Relaxed structures: Pnma Ni2Si(100) on F-43m BAs(110)

3 cells of Ni2Si(100) on 5 of BAs(110), with [011] along [1-11]; the film is strained by +4.7% and −0.5% in the plane and −1.7% along its normal. The learned potential PET-MAD placed the film on the substrate, for up to three pairs of terminations. DFT then relaxed up to 6 Å on each side of the interface, with the rest of the substrate held and the rest of the film rigid, and the same atoms of each slab alone.

The strained slab of Pnma Ni2Si(100) alone (60 Ni and 30 Si atoms), relaxed in r2SCAN+rVV10:
90
Lattice="-6.7606 4.7805 0 -3.3803 -9.5609 0 0 0 24" pbc="T T F"
Ni -10.007 -4.82 6.488
Ni -6.627 -3.227 6.488
Ni -3.246 -1.633 6.488
Ni -3.123 -5.817 6.853
Ni -6.504 0.557 6.853
Ni -3.123 2.151 6.853
Si -8.804 -3.081 7.268
Si -5.424 -1.487 7.268
Si -2.044 0.106 7.268
Si -5.401 -5.523 7.435
Si -2.021 -3.93 7.435
Si -5.401 2.444 7.435
Ni -7.687 -5.176 7.564
Ni -4.307 -3.583 7.564
Ni -0.926 -1.989 7.564
Ni -4.278 -7.62 7.995
Ni -7.658 -1.246 7.995
Ni -4.278 0.347 7.995
Ni -6.467 -3.41 8.783
Ni -3.087 -1.816 8.783
Ni -6.467 4.558 8.783
Ni -6.845 -6.874 9.169
Ni -3.465 -5.28 9.169
Ni -6.845 1.094 9.169
Ni -8.976 -2.762 9.647
Ni -5.596 -1.169 9.647
Ni -2.215 0.425 9.647
Si -7.86 -4.834 9.912
Si -4.48 -3.241 9.912
Si -1.099 -1.647 9.912
Si -4.502 -7.184 10.22
Si -7.882 -0.81 10.22
Si -4.502 0.783 10.22
Ni -5.617 -5.147 10.553
Ni -2.236 -3.553 10.553
Ni -5.617 2.821 10.553
Ni -3.469 -9.234 11.096
Ni -6.849 -2.86 11.096
Ni -3.469 -1.266 11.096
Ni -3.046 -5.892 11.541
Ni -6.427 0.481 11.541
Ni -3.046 2.075 11.541
Ni -7.657 -5.214 12.168
Ni -4.276 -3.62 12.168
Ni -0.896 -2.027 12.168
Si -8.772 -3.146 12.318
Si -5.392 -1.553 12.318
Si -2.012 0.041 12.318
Si -5.392 -5.536 12.767
Si -2.012 -3.942 12.767
Si -5.392 2.432 12.767
Ni -4.28 -7.606 12.922
Ni -7.661 -1.232 12.922
Ni -4.28 0.361 12.922
Ni -6.462 -3.428 13.481
Ni -3.082 -1.834 13.481
Ni -6.462 4.54 13.481
Ni -6.793 -6.957 13.945
Ni -3.413 -5.363 13.945
Ni -6.793 1.01 13.945
Ni -8.989 -2.748 14.595
Ni -5.609 -1.155 14.595
Ni -2.228 0.439 14.595
Si -7.87 -4.814 14.67
Si -4.489 -3.22 14.67
Si -1.109 -1.627 14.67
Si -4.481 -7.22 15.202
Ni -5.616 -5.143 15.179
Ni -2.236 -3.549 15.179
Si -7.862 -0.846 15.202
Si -4.481 0.748 15.202
Ni -5.616 2.825 15.179
Ni -3.369 -9.375 15.943
Ni -6.749 -3.001 15.943
Ni -3.369 -1.408 15.943
Ni -6.513 -7.31 16.408
Ni -3.132 -5.716 16.408
Ni -6.513 0.658 16.408
Ni -7.672 -5.169 16.9
Ni -4.292 -3.576 16.9
Ni -0.911 -1.982 16.9
Si -8.809 -3.081 17.024
Si -5.428 -1.488 17.024
Si -2.048 0.106 17.024
Si -5.343 -5.556 17.399
Si -1.962 -3.963 17.399
Si -5.342 2.411 17.399
Ni -4.268 -7.596 17.484
Ni -7.648 -1.222 17.484
Ni -4.268 0.371 17.484

The interface (70 As, 70 B, 60 Ni and 30 Si atoms), relaxed in r2SCAN+rVV10:
230
Lattice="-6.7606 4.7805 0 -3.3803 -9.5609 0 0 0 48" pbc="T T F"
As -3.384 -8.444 6.615
As -6.764 -3.664 6.615
As -3.384 -3.664 6.615
As -6.764 1.116 6.615
As -3.384 1.116 6.615
B -5.073 -7.442 7.142
B -8.454 -2.662 7.142
B -5.073 -2.662 7.142
B -1.693 -2.662 7.142
B -5.073 2.119 7.142
B -6.762 -4.785 8.441
B -3.381 -4.785 8.441
B -6.762 -0.005 8.441
B -3.381 -0.005 8.441
B -0.001 -0.005 8.441
As -8.451 -5.95 8.457
As -5.071 -5.95 8.457
As -8.451 -1.169 8.457
As -5.071 -1.169 8.457
As -1.69 -1.169 8.457
As -3.378 -8.373 10.143
As -6.758 -3.592 10.143
As -3.378 -3.592 10.143
As -6.758 1.188 10.143
As -3.378 1.188 10.143
B -5.068 -7.178 10.159
B -8.448 -2.397 10.159
B -5.068 -2.397 10.159
B -1.688 -2.397 10.159
B -5.068 2.383 10.159
As -5.07 -5.976 11.835
B -6.761 -4.781 11.835
B -3.38 -4.781 11.835
As -8.451 -1.195 11.835
As -5.07 -1.195 11.835
As -1.69 -1.195 11.835
B -6.761 0 11.835
B -3.38 0 11.835
B 0 0 11.835
As -5.07 3.585 11.835
As -3.38 -8.366 13.525
B -5.07 -7.171 13.525
As -6.761 -3.585 13.525
As -3.38 -3.585 13.525
B -8.451 -2.39 13.525
B -5.07 -2.39 13.525
B -1.69 -2.39 13.525
As -6.761 1.195 13.525
As -3.38 1.195 13.525
B -5.07 2.39 13.525
As -5.07 -5.976 15.215
B -6.761 -4.781 15.215
B -3.38 -4.781 15.215
As -8.451 -1.195 15.215
As -5.07 -1.195 15.215
As -1.69 -1.195 15.215
B -6.761 0 15.215
B -3.38 0 15.215
B 0 0 15.215
As -5.07 3.585 15.215
As -3.38 -8.366 16.905
B -5.07 -7.171 16.905
As -6.761 -3.585 16.905
As -3.38 -3.585 16.905
B -8.451 -2.39 16.905
B -5.07 -2.39 16.905
B -1.69 -2.39 16.905
As -6.761 1.195 16.905
As -3.38 1.195 16.905
B -5.07 2.39 16.905
As -5.07 -5.976 18.595
B -6.761 -4.781 18.595
B -3.38 -4.781 18.595
As -8.451 -1.195 18.595
As -5.07 -1.195 18.595
As -1.69 -1.195 18.595
B -6.761 0 18.595
B -3.38 0 18.595
B 0 0 18.595
As -5.07 3.585 18.595
As -3.38 -8.366 20.285
B -5.07 -7.171 20.285
As -6.761 -3.585 20.285
As -3.38 -3.585 20.285
B -8.451 -2.39 20.285
B -5.07 -2.39 20.285
B -1.69 -2.39 20.285
As -6.761 1.195 20.285
As -3.38 1.195 20.285
B -5.07 2.39 20.285
As -5.07 -5.976 21.976
B -6.761 -4.781 21.976
B -3.38 -4.781 21.976
As -8.451 -1.195 21.976
As -5.07 -1.195 21.976
As -1.69 -1.195 21.976
B -6.761 0 21.976
B -3.38 0 21.976
B 0 0 21.976
As -5.07 3.585 21.976
As -3.38 -8.366 23.666
B -5.07 -7.171 23.666
As -6.761 -3.585 23.666
As -3.38 -3.585 23.666
B -8.451 -2.39 23.666
B -5.07 -2.39 23.666
B -1.69 -2.39 23.666
As -6.761 1.195 23.666
As -3.38 1.195 23.666
B -5.07 2.39 23.666
As -5.048 -5.965 25.336
B -6.746 -4.79 25.338
As -8.443 -1.181 25.338
As -1.695 -1.214 25.349
B -3.381 -0.011 25.32
B -6.769 4.752 25.335
B -3.369 -4.764 25.387
As -5.059 -1.192 25.371
B -6.75 0.005 25.39
As -5.079 3.586 25.351
B -8.439 -2.456 26.931
As -3.354 -8.402 27.013
B -5.041 -7.234 26.954
As -6.727 -3.572 26.998
B -1.683 -2.405 27.044
As -3.395 1.24 26.957
B -5.077 2.405 27.049
As -3.375 -3.584 27.15
B -5.045 -2.387 27.064
As -6.771 1.191 27.137
B -3.33 0.039 28.516
As -5.122 -6.031 28.597
As -8.545 -1.355 28.62
As -1.642 -1.093 28.642
As -8.333 -5.93 28.74
B -3.423 -4.941 28.746
B -6.673 -4.699 28.676
B -10.058 -4.675 28.811
As -5.039 -1.159 28.797
B -6.863 -0.022 28.834
Ni -3.287 -7.846 30.17
Ni -6.959 -1.475 30.299
Ni -3.523 0.21 30.418
Si -6.165 -3.712 30.458
Ni -7.819 0.813 30.65
Ni -4.408 -5.389 30.716
Si -2.175 -1.926 30.832
Ni -4.645 2.495 30.801
Si -5.707 -7.366 30.914
Si -9.197 -5.033 30.995
Ni -4.641 -1.884 31.07
Si -5.7 0.541 31.323
Si -2.288 -5.845 31.383
Ni -1.277 0.188 31.534
Ni -8.068 -3.165 31.658
Ni -6.67 -5.373 32.039
Ni -3.216 -3.719 31.998
Ni -6.843 2.714 32.054
Ni -3.85 -7.139 32.536
Ni -7.126 -0.79 32.63
Ni -3.722 0.973 32.626
Ni -5.895 -3.083 32.923
Ni -2.58 -1.404 33.026
Si -4.765 -5.055 33.25
Ni -9.349 -4.584 33.242
Si -1.41 -3.469 33.323
Si -4.82 2.927 33.263
Si -4.823 -1.089 33.388
Si -1.473 0.513 33.747
Si -8.126 -2.686 33.832
Ni -2.546 -5.409 33.895
Ni -5.911 0.981 33.88
Ni -5.905 -6.96 33.963
Ni -7.108 -4.755 34.434
Ni -3.788 -3.114 34.395
Ni -7.147 3.203 34.459
Ni -3.38 -7.69 34.94
Ni -6.614 -1.362 34.93
Ni -3.423 0.178 34.916
Ni -4.562 -5.497 35.54
Ni -7.942 0.877 35.54
Ni -4.562 2.47 35.54
Si -9.058 -5.023 35.69
Si -5.678 -3.429 35.69
Si -2.297 -1.836 35.69
Si -5.678 -7.413 36.139
Si -2.297 -5.819 36.139
Si -5.678 0.555 36.139
Ni -7.942 -3.107 36.287
Ni -4.562 -1.513 36.287
Ni -1.182 0.08 36.287
Ni -6.744 -5.31 36.829
Ni -3.364 -3.717 36.829
Ni -6.744 2.657 36.829
Ni -3.702 -7.236 37.338
Ni -7.083 -0.862 37.338
Ni -3.702 0.732 37.338
Ni -9.28 -4.63 37.949
Ni -5.9 -3.036 37.949
Ni -2.52 -1.443 37.949
Si -4.778 -5.102 38.005
Si -1.398 -3.509 38.005
Si -4.778 2.865 38.005
Ni -5.893 -7.039 38.591
Ni -2.513 -5.446 38.591
Si -8.145 -2.725 38.573
Si -4.765 -1.132 38.573
Si -1.385 0.462 38.573
Ni -5.893 0.928 38.591
Ni -7.091 -4.838 39.193
Ni -3.711 -3.244 39.193
Ni -7.091 3.13 39.193
Ni -3.361 -7.68 39.804
Ni -6.741 -1.306 39.804
Ni -3.361 0.288 39.804
Ni -4.532 -5.548 40.213
Ni -7.912 0.826 40.213
Ni -4.532 2.42 40.213
Si -8.99 -5.128 40.697
Si -5.61 -3.535 40.697
Si -2.229 -1.941 40.697
Si -5.622 -7.47 40.855
Si -2.242 -5.877 40.855
Ni -7.885 -3.169 40.873
Ni -4.505 -1.575 40.873
Ni -1.125 0.018 40.873
Si -5.622 0.497 40.855
Ni -6.68 -5.449 41.444
Ni -3.3 -3.855 41.444
Ni -6.68 2.519 41.444

The strained slab of Pnma Ni2Si(100) alone (60 Ni and 30 Si atoms), relaxed in r2SCAN+rVV10:
90
Lattice="-6.7606 4.7805 0 -3.3803 -9.5609 0 0 0 25.6" pbc="T T F"
Ni -3.297 -7.845 7.227
Ni -6.677 -1.471 7.227
Ni -3.297 0.122 7.227
Ni -4.495 -5.547 7.836
Si -9.02 -5.064 7.796
Si -5.64 -3.471 7.796
Si -2.26 -1.877 7.796
Ni -7.875 0.827 7.836
Ni -4.495 2.42 7.836
Si -5.584 -7.529 7.889
Si -2.204 -5.935 7.89
Si -5.584 0.439 7.89
Ni -7.901 -3.172 8.454
Ni -4.52 -1.579 8.454
Ni -1.14 0.014 8.454
Ni -6.715 -5.296 8.889
Ni -3.334 -3.703 8.889
Ni -6.714 2.671 8.889
Ni -3.704 -7.209 9.489
Ni -7.084 -0.835 9.489
Ni -3.703 0.759 9.489
Si -4.739 -5.132 10.133
Ni -9.249 -4.655 10.07
Si -1.359 -3.539 10.133
Ni -5.869 -3.062 10.07
Ni -2.489 -1.468 10.07
Si -4.739 2.835 10.133
Si -8.143 -2.695 10.63
Si -4.762 -1.102 10.63
Si -1.382 0.492 10.63
Ni -5.883 -7.022 10.792
Ni -2.503 -5.429 10.792
Ni -5.883 0.945 10.791
Ni -7.086 -4.815 11.332
Ni -3.706 -3.222 11.332
Ni -7.086 3.152 11.332
Ni -3.315 -7.742 11.858
Ni -6.695 -1.368 11.858
Ni -3.315 0.225 11.858
Ni -4.542 -5.505 12.432
Ni -7.922 0.869 12.432
Ni -4.542 2.463 12.432
Si -9.038 -5.03 12.582
Si -5.657 -3.437 12.582
Si -2.277 -1.843 12.582
Si -5.657 -7.42 13.031
Si -2.277 -5.827 13.031
Si -5.657 0.547 13.031
Ni -7.922 -3.114 13.179
Ni -4.542 -1.521 13.179
Ni -1.161 0.073 13.179
Ni -6.724 -5.318 13.721
Ni -3.344 -3.724 13.721
Ni -6.724 2.65 13.721
Ni -3.682 -7.243 14.231
Ni -7.062 -0.869 14.231
Ni -3.682 0.724 14.231
Ni -9.26 -4.637 14.841
Ni -5.88 -3.044 14.841
Ni -2.499 -1.45 14.841
Si -4.758 -5.11 14.897
Si -1.377 -3.516 14.897
Si -4.758 2.858 14.897
Ni -5.873 -7.047 15.483
Ni -2.492 -5.453 15.483
Si -8.125 -2.733 15.465
Si -4.745 -1.139 15.465
Si -1.364 0.454 15.465
Ni -5.873 0.921 15.483
Ni -7.071 -4.845 16.085
Ni -3.691 -3.252 16.085
Ni -7.071 3.122 16.085
Ni -3.34 -7.687 16.697
Ni -6.721 -1.313 16.697
Ni -3.34 0.28 16.697
Ni -4.511 -5.555 17.105
Ni -7.891 0.819 17.105
Ni -4.511 2.412 17.105
Si -8.97 -5.136 17.589
Si -5.589 -3.542 17.589
Si -2.209 -1.949 17.589
Si -5.602 -7.478 17.747
Si -2.221 -5.884 17.747
Si -5.602 0.49 17.747
Ni -7.865 -3.176 17.765
Ni -4.484 -1.583 17.765
Ni -1.104 0.011 17.765
Ni -6.66 -5.456 18.336
Ni -3.279 -3.863 18.336
Ni -6.66 2.511 18.336

The interface (70 As, 70 B, 60 Ni and 30 Si atoms), relaxed in r2SCAN+rVV10:
230
Lattice="-6.7606 4.7805 0 -3.3803 -9.5609 0 0 0 48" pbc="T T F"
As -3.384 -8.444 6.599
As -6.764 -3.664 6.599
As -3.384 -3.664 6.599
As -6.764 1.116 6.599
As -3.384 1.116 6.599
B -5.073 -7.442 7.126
B -8.454 -2.662 7.126
B -5.073 -2.662 7.126
B -1.693 -2.662 7.126
B -5.073 2.119 7.126
As -8.451 -5.95 8.44
As -5.071 -5.95 8.44
B -6.762 -4.785 8.425
B -3.381 -4.785 8.425
As -8.451 -1.169 8.44
As -5.071 -1.169 8.44
As -1.69 -1.169 8.44
B -6.762 -0.005 8.425
B -3.381 -0.005 8.425
B -0.001 -0.005 8.425
As -3.378 -8.373 10.126
B -5.068 -7.178 10.143
As -6.758 -3.592 10.126
As -3.378 -3.592 10.126
B -8.448 -2.397 10.143
B -5.068 -2.397 10.143
B -1.688 -2.397 10.143
As -6.758 1.188 10.126
As -3.378 1.188 10.126
B -5.068 2.383 10.143
As -5.07 -5.976 11.818
B -6.761 -4.781 11.818
B -3.38 -4.781 11.818
As -8.451 -1.195 11.818
As -5.07 -1.195 11.818
As -1.69 -1.195 11.818
B -6.761 0 11.818
B -3.38 0 11.818
B 0 0 11.818
As -5.07 3.585 11.818
As -3.38 -8.366 13.509
B -5.07 -7.171 13.509
As -6.761 -3.585 13.509
As -3.38 -3.585 13.509
B -8.451 -2.39 13.509
B -5.07 -2.39 13.509
B -1.69 -2.39 13.509
As -6.761 1.195 13.509
As -3.38 1.195 13.509
B -5.07 2.39 13.509
As -5.07 -5.976 15.199
B -6.761 -4.781 15.199
B -3.38 -4.781 15.199
As -8.451 -1.195 15.199
As -5.07 -1.195 15.199
As -1.69 -1.195 15.199
B -6.761 0 15.199
B -3.38 0 15.199
B 0 0 15.199
As -5.07 3.585 15.199
As -3.38 -8.366 16.889
B -5.07 -7.171 16.889
As -6.761 -3.585 16.889
As -3.38 -3.585 16.889
B -8.451 -2.39 16.889
B -5.07 -2.39 16.889
B -1.69 -2.39 16.889
As -6.761 1.195 16.889
As -3.38 1.195 16.889
B -5.07 2.39 16.889
As -5.07 -5.976 18.579
B -6.761 -4.781 18.579
B -3.38 -4.781 18.579
As -8.451 -1.195 18.579
As -5.07 -1.195 18.579
As -1.69 -1.195 18.579
B -6.761 0 18.579
B -3.38 0 18.579
B 0 0 18.579
As -5.07 3.585 18.579
As -3.38 -8.366 20.269
B -5.07 -7.171 20.269
As -6.761 -3.585 20.269
As -3.38 -3.585 20.269
B -8.451 -2.39 20.269
B -5.07 -2.39 20.269
B -1.69 -2.39 20.269
As -6.761 1.195 20.269
As -3.38 1.195 20.269
B -5.07 2.39 20.269
As -5.07 -5.976 21.959
B -6.761 -4.781 21.959
B -3.38 -4.781 21.959
As -8.451 -1.195 21.959
As -5.07 -1.195 21.959
As -1.69 -1.195 21.959
B -6.761 0 21.959
B -3.38 0 21.959
B 0 0 21.959
As -5.07 3.585 21.959
As -3.38 -8.366 23.649
B -5.07 -7.171 23.649
As -6.761 -3.585 23.649
As -3.38 -3.585 23.649
B -8.451 -2.39 23.649
B -5.07 -2.39 23.649
B -1.69 -2.39 23.649
As -6.761 1.195 23.649
As -3.38 1.195 23.649
B -5.07 2.39 23.649
As -5.076 -5.978 25.341
B -6.758 -4.786 25.337
B -3.394 -4.786 25.334
As -8.467 -1.199 25.329
As -5.06 -1.18 25.334
As -1.691 -1.181 25.31
B -6.761 -0.011 25.327
B -0.007 -0.004 25.334
As -5.069 3.582 25.332
B -3.371 0.016 25.361
B -1.687 -2.42 26.923
As -3.413 -8.403 27.044
As -3.366 -3.567 27.001
As -6.76 -3.536 26.985
B -8.481 -2.425 26.988
B -5.057 -2.389 27.01
As -6.782 1.193 26.992
B -5.074 2.365 27.007
B -5.076 -7.179 27.054
As -3.373 1.194 27.102
As -8.422 -5.918 28.61
As -5.04 -5.782 28.598
As -5.144 -1.11 28.639
B -3.266 -4.703 28.696
B -6.776 -4.616 28.718
As -1.744 -1.38 28.664
As -8.482 -1.277 28.665
B -0.095 -0.088 28.732
B -6.849 0.006 28.666
B -3.312 0.019 28.828
Ni -2.486 -3.124 30.304
Si -6.937 -3.249 30.392
Si -3.761 -8.679 30.485
Si -7.022 0.904 30.475
Ni -6.433 3.145 30.467
Ni -5.971 -5.269 30.624
Si -3.739 -1.231 30.62
Si -3.582 -5.052 30.836
Ni -8.926 -2.256 30.824
Ni -2.851 0.87 30.769
Si -4.191 2.714 30.817
Ni -6.005 -1.205 31.011
Ni -8.245 -4.701 31.703
Ni -4.759 -3.231 31.652
Ni -1.676 -1.251 31.717
Ni -4.681 -6.906 31.817
Ni -5.303 1.197 32.016
Ni -8.374 -0.127 32.061
Ni -7.256 -2.524 32.711
Ni -3.818 -8.983 32.76
Si -2.768 -2.992 32.796
Ni -3.982 -0.944 32.811
Si -6.165 3.301 32.802
Si -6.193 -4.576 32.858
Si -2.722 -6.991 33.132
Si -2.72 0.92 33.128
Ni -7.202 -6.577 33.322
Si -6.215 -0.584 33.268
Ni -3.911 -4.971 33.408
Ni -7.32 1.504 33.521
Ni -8.448 -4.3 34.083
Ni -5.122 -2.744 34.063
Ni -1.764 -1.102 34.109
Ni -4.737 -7.252 34.426
Ni -8.158 -0.853 34.475
Ni -4.709 0.784 34.467
Ni -5.956 -5.015 35.084
Ni -2.607 -3.393 35.077
Ni -5.947 2.989 35.081
Si -3.693 -9.292 35.239
Si -7.08 -2.917 35.242
Si -3.726 -1.326 35.248
Si -7.083 -6.897 35.696
Si -3.703 -5.303 35.696
Si -7.083 1.07 35.696
Ni -9.348 -2.591 35.844
Ni -5.967 -0.998 35.844
Ni -2.587 0.596 35.844
Ni -8.154 -4.825 36.446
Ni -4.774 -3.231 36.446
Ni -1.394 -1.638 36.446
Ni -5.118 -6.685 36.874
Ni -8.499 -0.311 36.874
Ni -5.118 1.283 36.874
Ni -3.919 -8.928 37.468
Ni -7.299 -2.554 37.468
Ni -3.919 -0.961 37.468
Si -6.176 -4.614 37.67
Si -2.796 -3.02 37.67
Si -6.176 3.354 37.67
Si -2.788 -7.02 38.096
Si -6.168 -0.646 38.096
Si -2.788 0.947 38.096
Ni -7.287 -6.537 38.284
Ni -3.907 -4.944 38.284
Ni -7.287 1.43 38.284
Ni -8.529 -4.295 38.827
Ni -5.148 -2.702 38.827
Ni -1.768 -1.108 38.827
Ni -4.788 -7.17 39.206
Ni -8.168 -0.796 39.206
Ni -4.788 0.797 39.206
Ni -5.979 -5.005 39.923
Ni -2.599 -3.411 39.923
Ni -5.979 2.963 39.923
Si -3.706 -9.318 40.441
Si -7.086 -2.944 40.441
Si -3.706 -1.351 40.441
Ni -2.606 -7.367 40.463
Ni -5.987 -0.993 40.463
Ni -2.606 0.6 40.463
Si -7.107 -6.869 40.631
Si -3.726 -5.275 40.631
Si -7.107 1.099 40.631
Ni -8.188 -4.826 41.122
Ni -4.807 -3.233 41.122
Ni -1.427 -1.639 41.122
Ni -4.966 -6.942 41.487
Ni -8.346 -0.568 41.487
Ni -4.966 1.025 41.487

The strained slab of Pnma Ni2Si(100) alone (60 Ni and 30 Si atoms), relaxed in r2SCAN+rVV10:
90
Lattice="-6.7606 4.7805 0 -3.3803 -9.5609 0 0 0 24" pbc="T T F"
Ni -5.981 -4.925 6.55
Ni -2.601 -3.332 6.55
Ni -5.981 3.042 6.55
Si -3.691 -9.237 6.581
Si -7.071 -2.863 6.581
Si -3.691 -1.269 6.581
Si -7.123 -6.807 6.958
Si -3.743 -5.213 6.958
Si -7.123 1.161 6.958
Ni -2.606 -7.291 7.063
Ni -5.986 -0.918 7.063
Ni -2.606 0.676 7.062
Ni -8.215 -4.653 7.552
Ni -4.835 -3.06 7.552
Ni -1.455 -1.466 7.552
Ni -5.058 -6.733 8.014
Ni -8.438 -0.359 8.014
Ni -5.058 1.235 8.014
Ni -3.911 -8.896 8.812
Si -6.174 -4.586 8.825
Si -2.794 -2.992 8.825
Ni -7.291 -2.522 8.812
Ni -3.911 -0.928 8.812
Si -6.174 3.381 8.825
Si -2.79 -6.961 9.293
Si -6.17 -0.587 9.293
Si -2.789 1.006 9.293
Ni -7.297 -6.492 9.411
Ni -3.917 -4.899 9.411
Ni -7.298 1.475 9.411
Ni -8.488 -4.312 10.03
Ni -5.108 -2.719 10.03
Ni -1.728 -1.125 10.03
Ni -4.744 -7.198 10.488
Ni -8.124 -0.824 10.488
Ni -4.744 0.769 10.488
Ni -5.958 -4.983 11.087
Ni -2.577 -3.389 11.087
Ni -5.958 2.985 11.087
Si -3.698 -9.295 11.25
Si -7.079 -2.921 11.25
Si -3.698 -1.328 11.25
Si -7.076 -6.889 11.695
Si -3.696 -5.295 11.695
Si -7.076 1.079 11.695
Ni -9.341 -2.583 11.843
Ni -5.96 -0.989 11.843
Ni -2.58 0.604 11.843
Ni -8.147 -4.817 12.445
Ni -4.767 -3.223 12.445
Ni -1.387 -1.63 12.445
Ni -5.111 -6.676 12.873
Ni -8.492 -0.303 12.873
Ni -5.111 1.291 12.873
Ni -3.912 -8.92 13.467
Ni -7.292 -2.546 13.467
Ni -3.912 -0.952 13.467
Si -6.169 -4.605 13.669
Si -2.789 -3.012 13.669
Si -6.169 3.362 13.669
Si -2.781 -7.012 14.095
Si -6.162 -0.638 14.095
Si -2.781 0.956 14.095
Ni -7.281 -6.529 14.283
Ni -3.9 -4.936 14.283
Ni -7.281 1.438 14.283
Ni -8.522 -4.287 14.826
Ni -5.141 -2.694 14.826
Ni -1.761 -1.1 14.826
Ni -4.781 -7.162 15.205
Ni -8.161 -0.788 15.205
Ni -4.781 0.806 15.205
Ni -5.972 -4.996 15.922
Ni -2.592 -3.403 15.922
Ni -5.972 2.971 15.922
Si -3.699 -9.31 16.44
Si -7.079 -2.936 16.44
Si -3.699 -1.343 16.44
Ni -9.36 -2.579 16.462
Ni -5.98 -0.985 16.462
Ni -2.599 0.608 16.462
Si -7.1 -6.86 16.63
Si -3.72 -5.267 16.63
Si -7.1 1.107 16.63
Ni -8.181 -4.818 17.122
Ni -4.801 -3.224 17.122
Ni -1.42 -1.631 17.122
Ni -4.959 -6.934 17.486
Ni -8.339 -0.56 17.486
Ni -4.959 1.034 17.486
